Relaxed crystal structures

Ag2ZnGeS4 (Pmn21), relaxed in r2SCAN:
{"group": "Pmn2_1", "cell": {"a": 7.453, "b": 7.086, "c": 6.503}, "sites": [["Ag", "4b", 0.2417, 0.1666, 0], ["Zn", "2a", 0, 0.3573, 0.5211], ["Ge", "2a", 0, 0.6608, 0.0153], ["S", "2a", 0, 0.3776, 0.1593], ["S", "2a", 0, 0.6517, 0.6729], ["S", "4b", 0.2446, 0.823, 0.1133]]}

Ag2PbGeS4 (Pmn21), relaxed in r2SCAN:
{"group": "Pmn2_1", "cell": {"a": 9.188, "b": 6.608, "c": 6.378}, "sites": [["Ag", "4b", 0.2502, 0.2026, 0], ["Pb", "2a", 0, 0.2827, 0.5251], ["Ge", "2a", 0, 0.6783, -0.0051], ["S", "2a", 0, 0.353, 0.0916], ["S", "2a", 0, 0.6865, 0.6415], ["S", "4b", 0.1992, 0.8276, 0.1073]]}

Ag2SrGeS4 (Pmn21), relaxed in r2SCAN:
{"group": "Pmn2_1", "cell": {"a": 9.322, "b": 6.448, "c": 6.414}, "sites": [["Ag", "4b", 0.2498, 0.213, 0], ["Sr", "2a", 0, 0.2643, 0.531], ["Ge", "2a", 0, 0.6894, -0.0129], ["S", "2a", 0, 0.3523, 0.0615], ["S", "2a", 0, 0.7251, 0.6408], ["S", "4b", 0.197, 0.8307, 0.112]]}

Tl2HgGeS4 (Pmn21), relaxed in r2SCAN:
{"group": "Pmn2_1", "cell": {"a": 7.772, "b": 9.417, "c": 6.376}, "sites": [["Tl", "4b", 0.2297, 0.1628, 0], ["Hg", "2a", 0, 0.3831, 0.4552], ["Ge", "2a", 0, 0.6379, -0.0592], ["S", "2a", 0, 0.4148, 0.0459], ["S", "2a", 0, 0.6368, 0.5896], ["S", "4b", 0.2288, 0.7647, 0.0369]]}

Ag2CdGeSeS3 (Pmn21), relaxed in r2SCAN:
{"group": "Pmn2_1", "cell": {"a": 7.834, "b": 7.209, "c": 6.741}, "sites": [["Ag", "4b", 0.2583, 0.1623, 0], ["Cd", "2a", 0, 0.3595, 0.534], ["Ge", "2a", 0, 0.6767, 0.019], ["Se", "2a", 0, 0.37, 0.1386], ["S", "2a", 0, 0.6789, 0.6883], ["S", "4b", 0.2311, 0.8304, 0.1272]]}
